Relaxed structures from a DFT study of these cases:
- tricarbonyl(trimethylenemethane)ruthenium adsorbed on a full inhibitor layer of (dimethylamino)trimethylsilane (bound by SiMe3(NMe2) + H* → SiC3H9* + C2H7N; 2.8 per nm²), less one molecule per cell, on amorphous SiO2 with 4.1 OH per nm²
- the reaction O-H* + Ru(tmm)(CO)3 → O-Ru(CO)3(tmm·H)* (Ru(tmm)(CO)3 = tricarbonyl(trimethylenemethane)ruthenium) at a full inhibitor layer of (dimethylamino)trimethylsilane (bound by SiMe3(NMe2) + H* → SiC3H9* + C2H7N; 2.8 per nm²), less one molecule per cell, on amorphous SiO2 with 4.1 OH per nm²
- the reaction Ru(tmm)(CO)3 → Ru(tmm)(CO)2* + CO (Ru(tmm)(CO)3 = tricarbonyl(trimethylenemethane)ruthenium) at a full inhibitor layer of (dimethylamino)trimethylsilane (bound by SiMe3(NMe2) + H* → SiC3H9* + C2H7N; 2.8 per nm²), less one molecule per cell, on amorphous SiO2 with 4.1 OH per nm²
- the reaction Ru(tmm)(CO)3 → Ru(tmm)(CO)2* + CO (Ru(tmm)(CO)3 = tricarbonyl(trimethylenemethane)ruthenium) at a full inhibitor layer of (dimethylamino)trimethylsilane (bound by SiMe3(NMe2) + H* → SiC3H9* + C2H7N; 2.8 per nm²) on amorphous SiO2 with 4.1 OH per nm²
- the reaction O-H* + Ru(tmm)(CO)3 → O-Ru(CO)3(tmm·H)* (Ru(tmm)(CO)3 = tricarbonyl(trimethylenemethane)ruthenium) at a full inhibitor layer of (dimethylamino)trimethylsilane (bound by SiMe3(NMe2) + H* → SiC3H9* + C2H7N; 2.8 per nm²) on amorphous SiO2 with 4.1 OH per nm²
- tricarbonyl(trimethylenemethane)ruthenium adsorbed on a full inhibitor layer of (dimethylamino)trimethylsilane (bound by SiMe3(NMe2) + H* → SiC3H9* + C2H7N; 2.8 per nm²) on amorphous SiO2 with 4.1 OH per nm²

They can include metastable forms and reference structures, such as a clean host or a free molecule. Learned potentials proposed many of the starting structures, and made any amorphous part.

A slab (C12H44O60Si33), relaxed in r2SCAN+rVV10 with the first 34 atoms held:
149
Lattice="12.0481 0 0 -0.1842 12.0409 0 0 0 27.5" pbc="T T F"
H 6.495 8.504 6
H 1.397 2.37 6.221
H 5.891 4.253 6.189
H 11.44 11.547 6.235
O 0.269 11.591 6.618
O 0.771 2.226 6.933
O 8.161 3.645 7.092
H 10.633 4.226 7.212
Si 6.606 3.958 7.436
Si 6.571 8.685 7.449
Si 0.771 0.764 7.654
O 7.192 10.182 7.743
H 2.94 4.14 7.884
Si 9.444 3.98 8.027
O 5.941 2.668 8.148
O 7.549 7.546 8.092
O 5.076 8.57 8.086
O 2.237 0.405 8.21
O 6.488 5.182 8.481
O 9.145 0.083 8.704
O 11.695 0.874 8.784
O 9.067 5.368 8.81
O 3.884 10.753 8.875
O 9.703 2.679 8.951
Si 7.654 6.183 8.968
Si 7.948 10.878 9
Si 3.326 0.06 9.347
Si 10.2 1.178 9.301
Si 4.285 9.267 9.312
O 8.806 9.659 9.647
O 2.968 8.441 9.835
O 6.863 11.426 10.101
O 5.329 9.28 10.562
O 2.308 11.819 10.685
Si 3.014 4.297 9.327
O 3.037 5.893 9.454
O 4.469 1.161 9.66
Si 5.357 2.513 9.655
O 4.375 3.738 9.994
O 1.796 3.604 10.145
O 7.305 6.471 10.512
Si 2.867 7.019 10.567
O 6.545 2.623 10.754
O 10.344 1.099 10.907
Si 9.196 9.481 11.22
O 1.418 6.775 11.259
O 10.664 10.048 11.52
O 11.741 3.276 11.568
O 4.14 7.035 11.583
O 9.04 3.174 11.728
Si 1.31 3.318 11.666
O 9.022 7.964 11.728
Si 7.105 11.482 11.719
Si 10.45 2.371 11.92
Si 4.99 8.395 11.923
Si 7.599 2.459 11.965
Si 7.684 7.071 11.956
Si 1.987 0.294 12.122
O 7.908 0.877 12.082
O 8.177 10.36 12.098
O 1.975 1.927 12.212
O 0.298 11.852 12.377
O 6.424 7.947 12.522
O 1.74 4.574 12.634
Si 1.199 6.114 12.726
Si 11.368 10.665 12.836
O 5.893 11.246 12.771
O 4.012 9.242 12.894
O 8.01 5.896 12.992
O 2.73 11.596 13.225
O 11.737 6.084 13.324
O 10.709 1.853 13.419
O 7.044 2.887 13.426
O 0.186 9.413 13.397
O 1.929 7.214 13.693
Si 3.353 10.281 13.946
O 10.324 11.324 13.914
Si 1.124 8.49 14.341
Si 5.909 11.36 14.413
Si 10.208 0.789 14.523
O 9.293 4.139 14.503
Si 8.591 5.611 14.471
H 4.06 2.685 14.748
O 6.124 0.877 14.808
Si 7.275 2.016 14.793
H 4.576 4.375 14.79
O 9.714 6.745 14.827
O 8.672 1.193 14.863
Si 11.301 6.469 14.858
O 2.267 9.496 14.877
O 4.489 10.803 14.944
H 10.106 4.052 15.013
O 7.069 10.525 15.145
H 1.819 0.366 15.157
C 4.209 3.547 15.402
O 0.08 7.784 15.371
O 7.408 5.686 15.569
H 3.233 3.841 15.797
O 11.641 5.239 15.85
O 11.024 0.969 15.895
H 7.217 4.796 15.909
O 6.933 2.952 16.078
H 11.431 10.063 16.066
C 1.779 0.652 16.21
H 2.044 1.709 16.256
H 9.347 8.884 16.3
H 7.984 7.807 16.599
H 2.559 0.087 16.726
Si 5.405 3.173 16.777
Si 7.275 10.159 16.764
Si 0.099 0.294 16.913
C 8.452 8.743 16.905
H 5.188 8.844 16.979
C 11.659 10.508 17.034
H 4.843 0.784 17.132
H 8.932 11.95 17.286
H 10.189 3.054 17.376
H 1.46 3.437 17.434
H 5.655 5.573 17.422
H 0.485 9.993 17.438
H 7.476 0.485 17.545
Si 11.645 5.076 17.515
C 5.65 9.662 17.536
H 4.93 10.479 17.586
H 9.265 4.531 17.665
H 2.034 5.085 17.704
H 10.812 10.295 17.69
C 7.946 11.659 17.651
C 4.917 1.671 17.761
C 10.185 3.999 17.924
C 5.571 4.618 17.941
H 10.576 7.271 17.942
C 1.254 4.366 17.966
H 8.758 8.638 17.95
H 3.936 1.843 18.212
H 0.273 7.375 18.16
C 11.45 6.739 18.323
C 11.927 1.013 18.616
H 5.621 1.471 18.572
H 6.443 4.505 18.59
H 4.686 4.659 18.583
H 5.836 9.312 18.556
H 0.105 2.076 18.679
H 8.033 11.438 18.719
H 10.902 0.863 18.965
H 10.14 3.766 18.991
H 1.328 4.169 19.039
H 0.544 0.49 19.309
H 11.318 6.611 19.401

A slab (C19H50O63RuSi33), relaxed in r2SCAN+rVV10 with the first 34 atoms held:
166
Lattice="12.0481 0 0 -0.1842 12.0409 0 0 0 30" pbc="T T F"
H 6.495 8.504 6
H 1.397 2.37 6.221
H 5.891 4.253 6.189
H 11.44 11.547 6.235
O 0.269 11.591 6.618
O 0.771 2.226 6.933
O 8.161 3.645 7.092
H 10.633 4.226 7.212
Si 6.606 3.958 7.436
Si 6.571 8.685 7.449
Si 0.771 0.764 7.654
O 7.192 10.182 7.744
H 2.94 4.14 7.884
Si 9.444 3.98 8.027
O 5.941 2.668 8.148
O 7.549 7.546 8.092
O 5.076 8.57 8.086
O 2.237 0.405 8.21
O 6.488 5.182 8.481
O 9.145 0.083 8.704
O 11.695 0.874 8.784
O 9.067 5.368 8.81
O 3.884 10.753 8.875
O 9.703 2.679 8.951
Si 7.654 6.183 8.968
Si 7.948 10.878 9.001
Si 3.326 0.06 9.346
Si 10.2 1.178 9.301
Si 4.285 9.267 9.312
O 8.806 9.659 9.647
O 2.968 8.441 9.835
O 6.863 11.426 10.101
O 5.329 9.28 10.562
O 2.308 11.819 10.685
Si 3.035 4.303 9.32
O 3.059 5.896 9.466
Si 5.359 2.504 9.645
O 4.469 1.158 9.659
O 4.384 3.731 10.003
O 1.797 3.608 10.099
O 7.344 6.407 10.567
Si 2.847 7.026 10.567
O 6.589 2.595 10.687
O 10.367 1.104 10.906
O 1.371 6.798 11.213
Si 9.167 9.438 11.229
O 11.738 3.325 11.519
O 10.642 9.988 11.53
Si 1.301 3.345 11.615
O 4.094 7.058 11.613
O 9.086 3.188 11.683
Si 7.122 11.483 11.706
O 8.977 7.932 11.767
Si 7.657 2.449 11.88
Si 10.487 2.387 11.905
Si 4.95 8.423 11.924
Si 7.63 7.052 12.045
Si 1.928 0.313 12.093
O 7.959 0.868 12.054
O 8.164 10.342 12.102
O 1.922 1.943 12.162
O 0.23 11.873 12.279
O 6.376 7.992 12.516
O 1.742 4.616 12.566
Si 1.167 6.148 12.687
O 5.878 11.263 12.715
Si 11.34 10.682 12.808
O 3.975 9.313 12.859
O 2.608 11.624 13.248
O 7.094 2.919 13.3
O 7.805 6.056 13.304
O 11.734 6.084 13.345
O 10.774 1.907 13.42
H 4.741 2.413 13.363
O 0.213 9.484 13.401
O 1.924 7.252 13.628
H 5.153 5.158 13.827
Si 3.32 10.337 13.923
O 10.29 11.372 13.865
H 3.295 3.155 13.986
C 4.154 2.551 14.269
Si 1.143 8.527 14.314
Si 5.902 11.396 14.348
Si 10.252 0.833 14.516
H 3.794 1.577 14.597
O 6.263 0.885 14.727
Si 7.318 2.106 14.695
H 1.538 3.93 14.695
O 9.132 4.351 14.688
Si 8.478 5.864 14.796
O 9.727 6.948 14.82
O 8.752 1.353 14.875
C 4.897 5.248 14.888
H 3.85 5.562 14.925
Si 11.269 6.55 14.855
O 2.306 9.493 14.88
O 4.452 10.927 14.884
H 9.969 4.227 15.148
O 7.001 10.539 15.144
H 5.531 6.016 15.317
O 0.13 7.809 15.349
H 0.532 2.737 15.499
Si 5.069 3.526 15.577
C 1.329 3.467 15.659
O 6.695 3.112 15.793
O 11.11 0.886 15.88
O 11.474 5.366 15.942
H 2.216 2.934 15.972
H 11.281 10.021 15.979
O 7.627 6.1 16.133
H 2.486 6.51 16.303
H 9.297 9.672 16.364
H 2.109 0.689 16.493
H 0.837 10.109 16.701
Si 0.73 4.777 16.801
H 8.237 8.34 16.763
Si 7.11 10.521 16.81
C 11.834 10.356 16.854
H 5.796 7.383 17.04
H 4.894 9.331 16.995
H 3.71 2.185 17.126
C 8.516 9.354 17.057
Si 11.844 0.132 17.169
C 1.933 6.15 17.17
H 8.602 0.582 17.256
H 6.864 0.861 17.338
O 9.343 2.899 17.3
C 4.346 3.061 17.254
H 4.865 5.915 17.334
C 1.523 0.772 17.413
C 8.937 3.946 17.488
C 7.657 0.145 17.563
H 1.404 7 17.607
C 5.448 10.08 17.554
H 4.837 10.986 17.565
H 11.479 9.763 17.697
H 1.577 1.796 17.772
H 3.755 3.821 17.767
C 5.328 6.773 17.808
H 5.156 2.742 17.911
H 2.658 5.798 17.907
C 9.93 6.727 17.905
Ru 8.358 5.657 18.128
O 10.868 7.357 18.068
H 8.937 9.349 18.062
H 1.998 0.128 18.16
H 4.55 7.365 18.297
H 11.519 3.304 18.393
C 0.182 4.124 18.458
H 5.548 9.743 18.589
H 7.68 0.021 18.652
H 5.768 4.295 18.688
C 10.9 0.382 18.76
C 6.311 6.352 18.844
H 9.842 11.775 18.816
H 10.572 1.405 18.943
H 7.23 8.281 18.937
H 1.066 3.747 18.983
H 11.81 4.911 19.087
C 6.422 4.992 19.182
C 7.262 7.274 19.325
H 11.572 0.097 19.576
C 9.053 5.202 19.783
H 6.759 4.691 20.167
H 7.664 7.176 20.326
O 9.512 4.906 20.791

A slab (C16H42O63RuSi32), relaxed in r2SCAN+rVV10 with the first 34 atoms held:
154
Lattice="12.0481 0 0 -0.1842 12.0409 0 0 0 30" pbc="T T F"
H 6.495 8.504 6
H 1.397 2.37 6.221
H 5.891 4.253 6.189
H 11.44 11.547 6.235
O 0.269 11.591 6.618
O 0.771 2.226 6.933
O 8.161 3.645 7.092
H 10.633 4.226 7.212
Si 6.606 3.958 7.436
Si 6.571 8.685 7.449
Si 0.771 0.764 7.654
O 7.192 10.182 7.744
H 2.94 4.14 7.884
Si 9.444 3.98 8.027
O 5.941 2.668 8.148
O 7.549 7.546 8.092
O 5.076 8.57 8.086
O 2.237 0.405 8.21
O 6.488 5.182 8.481
O 9.145 0.083 8.704
O 11.695 0.874 8.784
O 9.067 5.368 8.81
O 3.884 10.753 8.875
O 9.703 2.679 8.951
Si 7.654 6.183 8.968
Si 7.948 10.878 9.001
Si 3.326 0.06 9.346
Si 10.2 1.178 9.301
Si 4.285 9.267 9.312
O 8.806 9.659 9.647
O 2.968 8.441 9.835
O 6.863 11.426 10.101
O 5.329 9.28 10.562
O 2.308 11.819 10.685
Si 3.015 4.305 9.328
O 3.032 5.9 9.462
O 4.47 1.162 9.661
Si 5.356 2.516 9.656
O 4.376 3.744 9.989
O 1.799 3.616 10.148
O 7.295 6.457 10.517
Si 2.855 7.024 10.578
O 6.542 2.635 10.761
O 10.341 1.099 10.906
Si 9.221 9.475 11.205
O 1.409 6.784 11.275
O 10.706 10.017 11.459
O 11.743 3.282 11.552
O 4.134 7.043 11.592
O 9.045 3.184 11.735
Si 1.311 3.333 11.669
O 9.014 7.961 11.708
Si 7.122 11.466 11.72
Si 10.457 2.378 11.908
Si 7.671 7.083 11.948
Si 4.97 8.411 11.923
Si 7.606 2.459 11.962
Si 2.009 0.307 12.131
O 7.898 0.874 12.073
O 8.22 10.368 12.087
O 1.981 1.941 12.206
O 0.322 11.847 12.365
O 6.409 7.966 12.531
O 1.719 4.59 12.643
Si 1.184 6.134 12.752
Si 11.393 10.643 12.783
O 5.937 11.184 12.793
O 3.982 9.266 12.874
O 7.976 5.951 13.051
O 0.21 9.397 13.346
O 2.767 11.649 13.258
O 10.7 1.878 13.414
O 7.091 2.869 13.442
O 11.73 6.124 13.366
O 1.945 7.23 13.699
O 10.294 11.301 13.794
Si 3.364 10.304 13.954
Si 1.135 8.51 14.334
Si 5.958 11.299 14.438
Si 10.236 0.738 14.463
H 4.282 3.382 14.544
Si 8.355 6.122 14.626
H 5.179 4.9 14.69
O 9.696 7.034 14.723
O 6.121 0.831 14.793
O 8.703 1.148 14.836
Si 7.289 1.937 14.772
Si 11.237 6.578 14.875
H 6.508 7.361 14.923
O 2.251 9.548 14.873
H 0.619 3.267 14.968
O 4.54 10.725 14.965
H 1.877 2.051 15.242
C 4.592 4.163 15.243
O 7.158 10.529 15.168
O 8.775 4.739 15.349
O 7.115 6.8 15.416
O 0.106 7.832 15.384
H 3.685 4.661 15.595
C 1.154 2.707 15.737
H 8.087 4.143 15.712
O 11.119 0.771 15.792
H 10.649 4.829 16.036
O 11.424 5.404 15.965
O 4.223 7.519 15.953
O 7.034 2.893 16.057
H 9.515 8.807 16.155
H 1.706 3.432 16.337
H 10.16 10.441 16.348
Si 5.554 3.457 16.67
C 9.437 9.723 16.739
H 4.41 1.249 16.77
Si -0.007 1.717 16.796
Si 7.703 10.37 16.752
C 3.732 7.562 16.987
H 10.051 3.146 17.184
H 8.576 0.675 17.316
H 6.597 8.202 17.262
H 1.12 9.308 17.267
H 1.446 11.986 17.269
C 4.606 2.067 17.466
H 6.436 5.623 17.498
H 6.845 0.436 17.581
H 5.539 9.573 17.634
C 6.57 9.215 17.663
C 7.641 12.002 17.654
H 3.64 2.457 17.801
C 10.866 2.759 17.802
H 9.727 9.493 17.769
C 0.943 0.54 17.876
C 6.011 4.722 17.943
H 3.131 10.413 18.101
C 1.052 8.762 18.197
H 5.117 1.665 18.344
H 11.372 3.606 18.268
H 0.149 8.182 18.341
H 0.092 11.889 18.397
H 5.116 5.011 18.498
H 1.536 1.066 18.628
H 10.406 2.159 18.591
H 6.726 4.315 18.662
O 1.799 4.801 18.685
C 2.224 5.865 18.687
Ru 2.93 7.642 18.723
H 6.872 9.168 18.713
H 7.823 11.803 18.715
C 3.028 9.857 19.025
C 1.764 9.259 19.329
C 4.513 7.286 19.732
H 3.675 10.159 19.839
O 5.439 7.145 20.389
C 1.76 8.404 20.476
H 0.869 7.826 20.69
H 2.371 8.671 21.329

A slab (C16H42O63RuSi32), relaxed in r2SCAN+rVV10 with the first 34 atoms held:
154
Lattice="12.0481 0 0 -0.1842 12.0409 0 0 0 30" pbc="T T F"
H 6.495 8.504 6
H 1.397 2.37 6.221
H 5.891 4.253 6.189
H 11.44 11.547 6.236
O 0.269 11.591 6.618
O 0.771 2.226 6.933
O 8.161 3.645 7.092
H 10.633 4.226 7.212
Si 6.606 3.958 7.436
Si 6.571 8.685 7.449
Si 0.771 0.764 7.654
O 7.192 10.182 7.744
H 2.94 4.14 7.884
Si 9.444 3.98 8.027
O 5.941 2.668 8.148
O 7.549 7.546 8.092
O 5.076 8.57 8.086
O 2.237 0.405 8.21
O 6.488 5.182 8.481
O 9.145 0.083 8.704
O 11.695 0.874 8.784
O 9.067 5.368 8.81
O 3.884 10.753 8.875
O 9.703 2.679 8.951
Si 7.654 6.183 8.968
Si 7.948 10.878 9.001
Si 3.326 0.06 9.346
Si 10.2 1.178 9.301
Si 4.285 9.267 9.312
O 8.806 9.659 9.647
O 2.968 8.441 9.835
O 6.863 11.426 10.101
O 5.329 9.28 10.562
O 2.308 11.819 10.685
Si 3.014 4.304 9.33
O 3.03 5.899 9.465
O 4.471 1.162 9.661
Si 5.358 2.515 9.658
O 4.377 3.743 9.99
O 1.799 3.616 10.155
O 7.285 6.455 10.514
Si 2.857 7.024 10.579
O 6.542 2.633 10.766
O 10.338 1.093 10.906
Si 9.218 9.472 11.207
O 1.415 6.789 11.284
O 10.704 10.003 11.474
O 11.741 3.271 11.558
O 4.138 7.043 11.59
O 9.048 3.179 11.738
Si 1.308 3.329 11.675
O 9.008 7.956 11.702
Si 7.121 11.468 11.718
Si 10.456 2.366 11.916
Si 7.667 7.078 11.942
Si 4.97 8.412 11.922
Si 7.609 2.457 11.967
Si 1.998 0.303 12.13
O 7.901 0.872 12.078
O 8.214 10.364 12.088
O 1.98 1.937 12.211
O 0.308 11.849 12.355
O 6.41 7.969 12.531
O 1.707 4.588 12.651
Si 1.179 6.135 12.757
Si 11.394 10.638 12.793
O 5.925 11.193 12.78
O 3.985 9.261 12.881
O 7.967 5.945 13.044
O 11.717 6.139 13.349
O 2.744 11.633 13.256
O 10.695 1.865 13.422
O 0.232 9.406 13.355
O 7.105 2.869 13.451
O 1.94 7.216 13.721
O 10.296 11.29 13.81
Si 3.354 10.298 13.958
Si 1.137 8.506 14.355
Si 5.946 11.305 14.424
Si 10.238 0.727 14.481
H 4.304 3.375 14.504
H 5.184 4.902 14.65
Si 8.322 6.167 14.621
O 9.676 7.058 14.699
O 6.126 0.832 14.792
Si 7.295 1.937 14.783
H 6.611 7.566 14.801
O 8.706 1.142 14.859
Si 11.212 6.592 14.854
O 2.27 9.524 14.889
O 4.528 10.743 14.955
H 0.663 3.261 15.092
O 7.13 10.503 15.148
C 4.598 4.163 15.202
H 1.914 2.032 15.344
O 7.078 6.92 15.342
O 8.703 4.813 15.409
O 0.083 7.834 15.383
H 3.682 4.653 15.542
H 8.027 4.178 15.728
O 11.121 0.757 15.807
C 1.182 2.67 15.849
O 11.383 5.4 15.931
H 10.588 4.853 16.018
O 7.031 2.901 16.061
H 9.257 8.553 16.433
H 9.962 10.169 16.386
H 1.728 3.37 16.486
Si 5.547 3.487 16.654
H 4.428 1.273 16.81
Si 7.524 10.292 16.773
Si -0.007 1.655 16.856
H 2.305 6.46 16.853
C 9.214 9.544 16.88
H 6.181 8.224 17.141
H 10.079 3.13 17.229
H 3.643 7.688 17.168
H 1.375 11.845 17.339
H 8.536 0.536 17.355
H 6.544 5.628 17.41
H 5.223 9.694 17.399
H 6.782 0.436 17.541
C 4.613 2.111 17.485
C 2.681 7.28 17.455
C 6.203 9.234 17.552
C 7.532 11.929 17.666
H 3.644 2.492 17.818
C 0.893 0.437 17.933
C 10.869 2.707 17.857
C 5.986 4.811 17.871
H 9.498 9.456 17.932
H 0.142 6.663 17.988
C 1.731 8.133 18.102
H 5.064 5.237 18.278
H 5.136 1.74 18.368
H 11.386 3.531 18.352
H 0.003 11.825 18.452
H 10.375 2.109 18.627
C 0.555 7.474 18.575
H 6.372 9.152 18.629
H 1.498 0.947 18.686
H 6.568 4.417 18.707
H 7.65 11.733 18.737
H 3.246 9.544 18.753
C 2.291 9.095 18.998
H 11.903 8.037 19.18
O 2.097 3.933 19.429
C 2.245 5.064 19.556
H 1.623 9.696 19.603
Ru 2.447 6.957 19.662
C 4.291 7.033 20.176
O 5.389 7.123 20.484
C 1.74 7.188 21.425
O 1.276 7.347 22.459

A slab (C16H42O63RuSi32), relaxed in r2SCAN+rVV10 with the first 34 atoms held:
154
Lattice="12.0481 0 0 -0.1842 12.0409 0 0 0 30" pbc="T T F"
H 6.495 8.504 6
H 1.397 2.37 6.221
H 5.891 4.253 6.189
H 11.44 11.547 6.236
O 0.269 11.591 6.618
O 0.771 2.226 6.933
O 8.161 3.645 7.092
H 10.633 4.226 7.212
Si 6.606 3.958 7.436
Si 6.571 8.685 7.449
Si 0.771 0.764 7.654
O 7.192 10.182 7.744
H 2.94 4.14 7.884
Si 9.444 3.98 8.027
O 5.941 2.668 8.148
O 7.549 7.546 8.092
O 5.076 8.57 8.086
O 2.237 0.405 8.21
O 6.488 5.182 8.481
O 9.145 0.083 8.704
O 11.695 0.874 8.784
O 9.067 5.368 8.81
O 3.884 10.753 8.875
O 9.703 2.679 8.951
Si 7.654 6.183 8.968
Si 7.948 10.878 9.001
Si 3.326 0.06 9.346
Si 10.2 1.178 9.301
Si 4.285 9.267 9.312
O 8.806 9.659 9.647
O 2.968 8.441 9.835
O 6.863 11.426 10.101
O 5.329 9.28 10.562
O 2.308 11.819 10.685
Si 3.017 4.303 9.327
O 3.05 5.899 9.446
O 4.472 1.16 9.661
Si 5.357 2.514 9.656
O 4.376 3.739 9.992
O 1.799 3.62 10.152
O 7.295 6.453 10.518
Si 2.861 7.017 10.565
O 6.546 2.638 10.756
O 10.339 1.101 10.908
O 1.412 6.766 11.247
Si 9.213 9.478 11.21
O 10.695 10.019 11.483
O 11.74 3.279 11.552
O 4.136 7.037 11.584
Si 1.307 3.329 11.671
O 9.01 7.962 11.708
Si 7.115 11.474 11.719
O 9.043 3.185 11.751
Si 10.455 2.375 11.917
Si 7.673 7.078 11.948
Si 4.971 8.405 11.919
Si 7.601 2.462 11.965
Si 2.003 0.298 12.132
O 7.899 0.879 12.07
O 8.204 10.366 12.09
O 1.971 1.932 12.205
O 0.322 11.827 12.378
O 6.408 7.959 12.532
O 1.715 4.585 12.646
Si 1.183 6.133 12.729
Si 11.379 10.639 12.812
O 5.918 11.211 12.781
O 3.988 9.257 12.875
O 7.985 5.952 13.053
O 11.725 6.139 13.328
O 2.763 11.637 13.254
O 10.705 1.879 13.424
O 7.064 2.876 13.437
O 0.165 9.386 13.405
O 1.944 7.235 13.666
O 10.29 11.315 13.822
Si 3.358 10.292 13.953
Si 1.132 8.489 14.347
Si 5.937 11.318 14.426
Si 10.211 0.756 14.48
Si 8.355 6.14 14.63
H 4.258 3.289 14.675
O 9.715 7.021 14.732
O 6.091 0.845 14.805
O 8.669 1.154 14.812
Si 7.262 1.951 14.772
H 5.037 4.873 14.811
H 6.562 7.448 14.846
Si 11.249 6.537 14.857
O 2.253 9.528 14.868
O 4.531 10.725 14.959
H 1.887 1.742 15.115
O 7.143 10.538 15.136
H 0.891 3.178 15.418
C 4.522 4.088 15.372
O 8.742 4.764 15.38
O 7.115 6.869 15.382
O 0.145 7.758 15.407
H 8.059 4.151 15.724
H 3.588 4.512 15.748
O 11.021 0.821 15.846
C 1.388 2.328 15.892
H 10.605 4.766 15.931
O 11.42 5.29 15.871
O 7.032 2.907 16.061
O 3.751 7.275 16.246
H 10.03 10.195 16.228
H 9.328 8.584 16.369
H 2.164 2.727 16.549
Si 7.617 10.338 16.736
H 1.274 11.21 16.725
Si 5.585 3.457 16.76
C 9.306 9.591 16.779
Si 0.187 1.299 16.862
H 4.548 1.212 17.01
C 3.178 7.186 17.233
H 6.341 8.251 17.213
H 8.678 0.564 17.31
H 6.537 5.644 17.421
H 6.926 0.498 17.519
H 5.345 9.693 17.464
C 0.814 11.8 17.523
C 6.347 9.274 17.589
C 7.666 11.974 17.632
C 4.775 2.052 17.671
H 9.643 9.536 17.818
H 11.023 3.207 17.879
C 6.089 4.796 17.941
H 0.09 11.159 18.033
H 3.838 2.397 18.112
H 1.785 0.016 18.237
C 11.436 2.262 18.239
O 11.423 7.448 18.317
H 5.403 1.693 18.489
H 5.213 5.166 18.481
C 0.497 7.298 18.475
H 10.623 1.687 18.688
H 6.802 4.421 18.68
H 6.571 9.245 18.659
H 7.794 11.771 18.7
H 0.108 2.498 19.025
C 2.275 5.166 19.035
Ru 2.341 7.064 18.952
H 3.512 9.67 19.01
O 2.258 4.023 19.134
H 5.022 7.79 19.578
C 2.738 9.181 19.588
H 1.837 9.756 19.76
C 4.212 7.351 20.146
C 3.109 8.175 20.533
H 4.468 6.502 20.768
C 2.014 7.471 21.128
H 1.1 8.012 21.341
H 2.227 6.625 21.769

A slab (C9H36O60Si32), relaxed in r2SCAN+rVV10 with the first 34 atoms held:
137
Lattice="12.0481 0 0 -0.1842 12.0409 0 0 0 27.5" pbc="T T F"
H 6.495 8.504 6
H 1.397 2.37 6.221
H 5.891 4.253 6.189
H 11.44 11.547 6.235
O 0.269 11.591 6.618
O 0.771 2.226 6.933
O 8.161 3.645 7.092
H 10.633 4.226 7.212
Si 6.606 3.958 7.436
Si 6.571 8.685 7.449
Si 0.771 0.764 7.654
O 7.192 10.182 7.743
H 2.94 4.14 7.884
Si 9.444 3.98 8.027
O 5.941 2.668 8.148
O 7.549 7.546 8.092
O 5.076 8.57 8.086
O 2.237 0.405 8.21
O 6.488 5.182 8.481
O 9.145 0.083 8.704
O 11.695 0.874 8.784
O 9.067 5.368 8.81
O 3.884 10.753 8.875
O 9.703 2.679 8.951
Si 7.654 6.183 8.968
Si 7.948 10.878 9
Si 3.326 0.06 9.347
Si 10.2 1.178 9.301
Si 4.285 9.267 9.312
O 8.806 9.659 9.647
O 2.968 8.441 9.835
O 6.863 11.426 10.101
O 5.329 9.28 10.562
O 2.308 11.819 10.685
Si 3.013 4.303 9.33
O 3.03 5.898 9.464
O 4.471 1.162 9.661
Si 5.357 2.516 9.658
O 4.376 3.742 9.99
O 1.798 3.613 10.153
O 7.289 6.451 10.516
Si 2.856 7.023 10.578
O 6.542 2.634 10.765
O 10.34 1.096 10.906
Si 9.22 9.473 11.206
O 1.415 6.784 11.281
O 10.707 10 11.476
O 11.741 3.275 11.564
O 4.138 7.042 11.589
O 9.048 3.182 11.739
Si 1.31 3.328 11.675
O 9.011 7.957 11.7
Si 7.122 11.47 11.718
Si 10.456 2.369 11.916
Si 7.671 7.079 11.942
Si 4.972 8.41 11.922
Si 7.608 2.459 11.966
Si 1.998 0.299 12.131
O 7.904 0.875 12.075
O 8.215 10.366 12.086
O 1.974 1.933 12.21
O 0.311 11.836 12.364
O 6.413 7.968 12.529
O 1.718 4.586 12.648
Si 1.189 6.133 12.758
Si 11.391 10.629 12.8
O 5.927 11.202 12.782
O 3.992 9.262 12.881
O 7.983 5.955 13.05
O 2.748 11.632 13.254
O 10.691 1.862 13.421
O 7.1 2.87 13.449
O 11.735 6.131 13.368
O 0.212 9.393 13.38
O 1.953 7.223 13.71
O 10.286 11.287 13.806
Si 3.357 10.297 13.957
Si 1.143 8.498 14.362
Si 5.942 11.314 14.427
Si 10.229 0.724 14.475
H 4.297 3.488 14.572
Si 8.348 6.179 14.623
H 5.235 4.981 14.702
O 9.707 7.061 14.711
O 6.118 0.841 14.8
Si 7.29 1.942 14.783
H 6.644 7.59 14.823
O 8.699 1.143 14.856
Si 11.238 6.578 14.879
O 2.273 9.523 14.888
H 0.631 3.236 15.022
O 4.527 10.748 14.956
O 7.126 10.512 15.152
H 1.898 2.033 15.321
C 4.635 4.262 15.266
O 8.719 4.816 15.403
O 7.11 6.934 15.352
O 0.124 7.809 15.413
H 3.746 4.785 15.628
H 8.04 4.181 15.713
O 11.115 0.748 15.801
C 1.157 2.679 15.8
O 11.387 5.376 15.944
H 10.581 4.845 16.023
O 7.04 2.91 16.061
H 1.69 3.413 16.408
H 9.273 8.598 16.398
H 9.958 10.222 16.39
Si 5.592 3.54 16.688
H 4.411 1.359 16.834
Si -0.025 1.678 16.83
Si 7.519 10.303 16.777
C 9.218 9.577 16.87
H 6.194 8.224 17.141
H 10.035 3.119 17.18
H 8.499 0.562 17.349
H 6.669 5.637 17.447
H 1.397 11.916 17.356
C 4.62 2.187 17.515
H 5.228 9.674 17.454
H 6.748 0.432 17.554
C 6.219 9.228 17.564
C 7.509 11.942 17.67
H 3.66 2.593 17.845
C 10.835 2.726 17.815
C 0.892 0.496 17.933
C 6.127 4.817 17.921
H 9.51 9.465 17.919
H 11.33 3.574 18.292
H 5.13 1.793 18.396
H 5.256 5.247 18.422
H 0.015 11.873 18.455
H 10.354 2.13 18.594
H 6.422 9.132 18.634
H 1.477 1.028 18.688
H 6.767 4.374 18.687
H 7.642 11.748 18.739
